Relaxed structures from a DFT study of hexafluoroacetylacetone (enol) adsorbed on bare RuAl(110)

They can include metastable forms and reference structures, such as a clean host or a free molecule. Learned potentials proposed many of the starting structures, and made any amorphous part.

A slab (Al32C5F6H2O2Ru32), relaxed in r2SCAN+rVV10 with the first 32 atoms held:
79
Lattice="11.9071 0 0 -5.9535 8.4196 0 0 0 27" pbc="T T F"
Al 1.488 0 5
Al 4.465 0 5
Al 7.442 0 5
Al 10.419 0 5
Ru 0 2.105 5
Ru 2.977 2.105 5
Ru 5.954 2.105 5
Ru 8.93 2.105 5
Al -1.488 4.21 5
Al 1.488 4.21 5
Al 4.465 4.21 5
Al 7.442 4.21 5
Ru -2.977 6.315 5
Ru 0 6.315 5
Ru 2.977 6.315 5
Ru 5.954 6.315 5
Ru 0 0 7.105
Ru 2.977 0 7.105
Ru 5.954 0 7.105
Ru 8.93 0 7.105
Al -1.488 2.105 7.105
Al 1.488 2.105 7.105
Al 4.465 2.105 7.105
Al 7.442 2.105 7.105
Ru -2.977 4.21 7.105
Ru 0 4.21 7.105
Ru 2.977 4.21 7.105
Ru 5.954 4.21 7.105
Al -4.465 6.315 7.105
Al -1.488 6.315 7.105
Al 1.488 6.315 7.105
Al 4.465 6.315 7.105
Al 1.481 0.004 9.186
Al 7.454 0 9.177
Al 10.424 0 9.182
Ru -0.009 2.121 9.2
Ru 2.984 2.11 9.184
Ru 5.96 2.105 9.193
Ru 8.928 2.109 9.192
Al -1.504 4.213 9.167
Al 1.509 4.204 9.219
Al 4.477 4.204 9.205
Al 7.43 4.211 9.206
Ru -2.99 6.315 9.18
Ru 0.01 6.31 9.247
Ru 2.972 6.304 9.219
Ru 5.957 6.314 9.188
Al -1.495 8.416 9.171
Ru 5.956 0.086 11.242
Al 1.51 2.064 11.23
Ru 8.931 0.06 11.276
Al -1.481 2.127 11.281
Al 4.457 2.13 11.263
Al 7.456 2.175 11.299
Ru 0.028 4.155 11.325
Ru 5.954 4.235 11.316
Ru -2.95 4.252 11.263
Al -4.466 6.325 11.293
Al -1.503 6.348 11.262
Al 4.45 6.332 11.27
Al 1.516 6.383 11.345
Ru -2.962 8.408 11.277
Ru 5.944 8.412 11.281
Ru 3.005 4.178 11.467
O 0.446 5.734 12.796
C 0.65 4.472 13.291
C 2.03 3.971 13.401
C 3.208 4.798 13.499
O 3.079 6.191 13.755
H 2.082 2.986 13.856
F 5.572 4.64 13.919
C 4.337 4.243 14.341
F -1.512 4.597 14.296
F 4.361 2.904 14.388
C -0.255 4.169 14.466
F -0.291 2.853 14.729
H 2.816 6.319 14.68
F 4.237 4.681 15.616
F 0.219 4.781 15.58

A slab (Al32C5F6H2O2Ru32), relaxed in r2SCAN+rVV10 with the first 32 atoms held:
79
Lattice="11.9071 0 0 -5.9535 8.4196 0 0 0 27" pbc="T T F"
Al 1.488 0 5
Al 4.465 0 5
Al 7.442 0 5
Al 10.419 0 5
Ru 0 2.105 5
Ru 2.977 2.105 5
Ru 5.954 2.105 5
Ru 8.93 2.105 5
Al -1.488 4.21 5
Al 1.488 4.21 5
Al 4.465 4.21 5
Al 7.442 4.21 5
Ru -2.977 6.315 5
Ru 0 6.315 5
Ru 2.977 6.315 5
Ru 5.954 6.315 5
Ru 0 0 7.105
Ru 2.977 0 7.105
Ru 5.954 0 7.105
Ru 8.93 0 7.105
Al -1.488 2.105 7.105
Al 1.488 2.105 7.105
Al 4.465 2.105 7.105
Al 7.442 2.105 7.105
Ru -2.977 4.21 7.105
Ru 0 4.21 7.105
Ru 2.977 4.21 7.105
Ru 5.954 4.21 7.105
Al -4.465 6.315 7.105
Al -1.488 6.315 7.105
Al 1.488 6.315 7.105
Al 4.465 6.315 7.105
Al 1.483 0.002 9.209
Al 4.468 0.013 9.195
Al 7.446 0.005 9.202
Al 10.414 0.003 9.223
Ru -0.007 2.111 9.195
Ru 2.977 2.117 9.203
Ru 5.955 2.108 9.174
Ru 8.936 2.102 9.201
Al -1.476 4.202 9.209
Al 1.48 4.188 9.231
Al 4.48 4.203 9.171
Al 7.446 4.209 9.183
Ru -2.979 6.312 9.187
Ru -0.018 6.316 9.171
Ru 2.979 6.311 9.211
Ru 5.962 6.31 9.183
Al 1.402 6.194 11.124
Al 7.462 2.163 11.242
Al 4.476 6.293 11.247
Ru 11.882 -0.001 11.298
Ru 5.962 0.081 11.289
Al 1.499 2.041 11.268
Al 4.48 2.107 11.254
Al 10.395 2.091 11.279
Ru -2.974 4.238 11.275
Ru 5.971 4.211 11.262
Al -4.47 6.344 11.303
Al -1.476 6.306 11.265
Ru -2.941 8.398 11.278
Ru 0.006 4.153 11.392
Ru 2.989 4.181 11.434
Ru 2.98 8.374 11.45
O 1.642 7.189 12.679
C 2.93 6.975 13.141
C 3.315 5.512 13.175
C 2.36 4.417 13.389
O 0.946 4.638 13.489
H 4.251 5.363 13.713
H 0.734 5.322 14.141
F 2.054 2.257 14.341
F 8.712 0.536 14.442
F 4.031 3.137 14.503
C 2.72 3.418 14.471
C 3.149 7.673 14.467
F 4.436 7.629 14.831
F 2.431 7.064 15.444
F 2.391 3.914 15.687

A slab (Al32C5F6H2O2Ru32), relaxed in r2SCAN+rVV10 with the first 32 atoms held:
79
Lattice="11.9071 0 0 -5.9535 8.4196 0 0 0 27" pbc="T T F"
Al 1.488 0 5
Al 4.465 0 5
Al 7.442 0 5
Al 10.419 0 5
Ru 0 2.105 5
Ru 2.977 2.105 5
Ru 5.954 2.105 5
Ru 8.93 2.105 5
Al -1.488 4.21 5
Al 1.488 4.21 5
Al 4.465 4.21 5
Al 7.442 4.21 5
Ru -2.977 6.315 5
Ru 0 6.315 5
Ru 2.977 6.315 5
Ru 5.954 6.315 5
Ru 0 0 7.105
Ru 2.977 0 7.105
Ru 5.954 0 7.105
Ru 8.93 0 7.105
Al -1.488 2.105 7.105
Al 1.488 2.105 7.105
Al 4.465 2.105 7.105
Al 7.442 2.105 7.105
Ru -2.977 4.21 7.105
Ru 0 4.21 7.105
Ru 2.977 4.21 7.105
Ru 5.954 4.21 7.105
Al -4.465 6.315 7.105
Al -1.488 6.315 7.105
Al 1.488 6.315 7.105
Al 4.465 6.315 7.105
Al 7.443 0.002 9.18
Al 10.412 0.006 9.183
Ru 0.012 2.111 9.232
Ru 2.963 2.107 9.226
Ru 5.96 2.105 9.181
Ru 8.921 2.111 9.179
Al -1.479 4.216 9.183
Al 4.46 4.213 9.183
Al 7.44 4.211 9.194
Ru -2.975 6.312 9.187
Ru 0 6.305 9.195
Ru 2.988 6.313 9.183
Ru 5.954 6.314 9.185
Al -4.46 8.411 9.178
Al -1.488 8.418 9.186
Al 1.49 4.216 9.291
Al 4.463 2.095 11.242
Al 10.411 2.064 11.239
Al -1.495 6.332 11.248
Al 1.504 6.341 11.207
Ru 5.962 0.025 11.264
Ru 8.923 0.019 11.279
Al 1.495 2.074 11.311
Al 7.445 2.128 11.291
Ru -2.945 4.184 11.264
Ru 5.931 4.191 11.277
Al 7.441 6.229 11.285
Al 4.454 6.314 11.269
Ru -3.007 8.346 11.273
Ru 5.965 8.35 11.253
Ru 3.017 4.238 11.477
Ru -0.04 4.306 11.505
O 1.858 2.032 13.124
C 2.732 3.118 13.316
C 0.697 4.636 13.432
C 2.161 4.431 13.461
H 0.517 2.718 13.614
O -0.116 3.509 13.622
F 4.452 1.627 14.017
H 2.726 5.151 14.047
F 0.836 6.902 14.101
C 3.794 2.766 14.334
F -1.102 5.939 14.311
C 0.216 5.73 14.372
F 4.713 3.735 14.473
F 3.242 2.56 15.543
F 0.512 5.416 15.644

A slab (Al32C5F6H2O2Ru32), relaxed in r2SCAN+rVV10 with the first 32 atoms held:
79
Lattice="11.9071 0 0 -5.9535 8.4196 0 0 0 27" pbc="T T F"
Al 1.488 0 5
Al 4.465 0 5
Al 7.442 0 5
Al 10.419 0 5
Ru 0 2.105 5
Ru 2.977 2.105 5
Ru 5.954 2.105 5
Ru 8.93 2.105 5
Al -1.488 4.21 5
Al 1.488 4.21 5
Al 4.465 4.21 5
Al 7.442 4.21 5
Ru -2.977 6.315 5
Ru 0 6.315 5
Ru 2.977 6.315 5
Ru 5.954 6.315 5
Ru 0 0 7.105
Ru 2.977 0 7.105
Ru 5.954 0 7.105
Ru 8.93 0 7.105
Al -1.488 2.105 7.105
Al 1.488 2.105 7.105
Al 4.465 2.105 7.105
Al 7.442 2.105 7.105
Ru -2.977 4.21 7.105
Ru 0 4.21 7.105
Ru 2.977 4.21 7.105
Ru 5.954 4.21 7.105
Al -4.465 6.315 7.105
Al -1.488 6.315 7.105
Al 1.488 6.315 7.105
Al 4.465 6.315 7.105
Al 1.483 0.001 9.177
Al 7.443 0.005 9.191
Al 10.409 0.004 9.182
Ru 0.006 2.098 9.189
Ru 2.977 2.105 9.199
Ru 5.941 2.111 9.194
Ru 8.931 2.122 9.202
Al -1.451 4.206 9.155
Al 1.493 4.207 9.2
Al 4.467 4.211 9.202
Al 7.395 4.208 9.21
Ru -2.98 6.302 9.246
Ru 0.009 6.315 9.191
Ru 2.965 6.314 9.181
Ru 5.965 6.321 9.227
Al -1.479 8.412 9.169
Ru 2.984 0.122 11.235
Al 7.413 2.049 11.238
Al 4.455 6.316 11.233
Ru -0.002 0.069 11.281
Al -1.484 2.118 11.264
Al 1.463 2.188 11.3
Al 4.498 2.168 11.29
Ru 8.926 4.13 11.252
Ru 2.978 4.234 11.29
Ru -0.021 4.26 11.265
Al 1.487 6.332 11.306
Al -1.504 6.35 11.314
Ru -0.033 8.403 11.282
Ru 2.989 8.408 11.277
Al -4.459 6.422 11.356
Ru 5.978 4.224 11.502
O -3.158 5.778 12.689
C 8.467 4.523 13.226
C 7.041 4.186 13.4
C 5.971 5.156 13.41
O 6.34 6.558 13.411
H 6.882 3.28 13.978
F -1.245 4.487 14.161
F 3.764 5.64 14.183
H 6.817 6.778 14.228
C -2.534 4.186 14.386
C 4.892 4.953 14.446
F 4.56 3.664 14.592
F 9.296 2.886 14.703
F -2.907 4.888 15.485
F 5.325 5.394 15.655

A slab (Al32C5F6H2O2Ru32), relaxed in rev-vdW-DF2 with the first 32 atoms held:
79
Lattice="11.9714 0 0 -5.9857 8.465 0 0 0 27.1458" pbc="T T F"
Al 1.496 0 5.027
Al 4.489 0 5.027
Al 7.482 0 5.027
Al 10.475 0 5.027
Ru 0 2.116 5.027
Ru 2.993 2.116 5.027
Ru 5.986 2.116 5.027
Ru 8.978 2.116 5.027
Al -1.496 4.233 5.027
Al 1.496 4.233 5.027
Al 4.489 4.233 5.027
Al 7.482 4.233 5.027
Ru -2.993 6.349 5.027
Ru 0 6.349 5.027
Ru 2.993 6.349 5.027
Ru 5.986 6.349 5.027
Ru 0 0 7.143
Ru 2.993 0 7.143
Ru 5.986 0 7.143
Ru 8.978 0 7.143
Al -1.496 2.116 7.143
Al 1.496 2.116 7.143
Al 4.489 2.116 7.143
Al 7.482 2.116 7.143
Ru -2.993 4.233 7.143
Ru 0 4.233 7.143
Ru 2.993 4.233 7.143
Ru 5.986 4.233 7.143
Al -4.489 6.349 7.143
Al -1.496 6.349 7.143
Al 1.496 6.349 7.143
Al 4.489 6.349 7.143
Al 1.487 0.006 9.228
Al 10.484 0.001 9.222
Ru 3.005 2.119 9.235
Ru 5.989 2.118 9.242
Ru 8.975 2.119 9.239
Al -1.518 4.237 9.211
Al 4.489 4.229 9.248
Al 7.474 4.232 9.241
Ru -3.007 6.35 9.233
Ru 5.99 6.346 9.237
Al -1.501 8.458 9.21
Al 1.505 8.463 9.216
Ru -0.008 2.138 9.251
Al 1.53 4.229 9.26
Ru 0.011 6.337 9.304
Ru 2.989 6.342 9.272
Ru 5.985 0.09 11.28
Ru 8.979 0.062 11.311
Al 1.529 2.064 11.307
Ru 0.024 4.156 11.343
Ru -2.977 4.277 11.309
Ru 5.989 4.261 11.335
Ru -2.969 8.449 11.314
Ru 5.974 8.457 11.323
Al -1.496 2.134 11.364
Al 4.477 2.15 11.363
Al 7.494 2.183 11.384
Al -4.492 6.366 11.386
Al -1.499 6.377 11.364
Al 1.524 6.427 11.441
Al 4.475 6.365 11.356
Ru 3.008 4.212 11.53
O 0.371 5.754 12.848
C 0.589 4.479 13.337
C 1.984 4.001 13.454
C 3.147 4.857 13.57
O 2.969 6.261 13.785
H 2.052 3.015 13.926
F 5.488 4.85 14.153
F -1.592 4.572 14.344
F 4.363 3.005 14.496
C -0.319 4.155 14.513
C 4.257 4.355 14.477
H 2.667 6.416 14.706
F -0.341 2.825 14.767
F 0.149 4.769 15.643
F 4.026 4.75 15.766

A slab (Al32C5F6H2O2Ru32), relaxed in vdW-DF2 with the first 32 atoms held:
79
Lattice="12.2309 0 0 -6.1155 8.6486 0 0 0 27.7344" pbc="T T F"
Al 1.528 0 5.136
Al 4.586 0 5.136
Al 7.644 0 5.136
Al 10.702 0 5.136
Ru 0 2.162 5.136
Ru 3.058 2.162 5.136
Ru 6.116 2.162 5.136
Ru 9.173 2.162 5.136
Al -1.529 4.324 5.136
Al 1.529 4.324 5.136
Al 4.586 4.324 5.136
Al 7.644 4.324 5.136
Ru -3.058 6.487 5.136
Ru 0 6.487 5.136
Ru 3.058 6.487 5.136
Ru 6.116 6.487 5.136
Ru 0 0 7.298
Ru 3.058 0 7.298
Ru 6.116 0 7.298
Ru 9.173 0 7.298
Al -1.528 2.162 7.298
Al 1.529 2.162 7.298
Al 4.586 2.162 7.298
Al 7.644 2.162 7.298
Ru -3.058 4.324 7.298
Ru 0 4.324 7.298
Ru 3.058 4.324 7.298
Ru 6.116 4.324 7.298
Al -4.586 6.487 7.298
Al -1.528 6.487 7.298
Al 1.529 6.487 7.298
Al 4.586 6.487 7.298
Al 1.519 0.006 9.424
Ru -0.011 2.183 9.446
Ru 3.07 2.174 9.428
Ru 6.122 2.166 9.434
Ru 9.171 2.167 9.434
Al -1.544 4.328 9.411
Al 4.591 4.318 9.447
Al 7.64 4.324 9.439
Ru -3.075 6.488 9.417
Ru 6.119 6.482 9.43
Al -1.534 8.641 9.408
Al 1.541 8.646 9.417
Al 4.594 8.645 9.419
Al 1.559 4.315 9.478
Ru 0.012 6.467 9.514
Ru 3.048 6.463 9.482
Ru 6.109 0.104 11.528
Al 1.558 2.102 11.522
Ru 9.186 0.068 11.56
Al -1.524 2.191 11.606
Al 4.575 2.192 11.59
Al 7.665 2.23 11.626
Ru 0.048 4.233 11.636
Ru -3.03 4.375 11.556
Ru 6.132 4.353 11.579
Al -4.59 6.505 11.624
Al -1.561 6.535 11.57
Al 4.577 6.509 11.591
Ru -3.045 8.64 11.562
Ru 6.103 8.64 11.57
Al 1.553 6.611 11.693
Ru 3.114 4.279 11.825
O 0.529 5.892 13.156
C 0.711 4.617 13.675
C 2.088 4.086 13.822
C 3.288 4.874 13.963
H 2.112 3.088 14.243
O 3.197 6.298 14.197
F 5.656 4.763 14.501
F -1.491 4.802 14.684
F 4.457 2.925 14.807
C 4.395 4.298 14.836
C -0.213 4.348 14.861
F -0.281 3.005 15.149
H 2.888 6.455 15.112
F 0.272 4.974 16.002
F 4.208 4.654 16.163
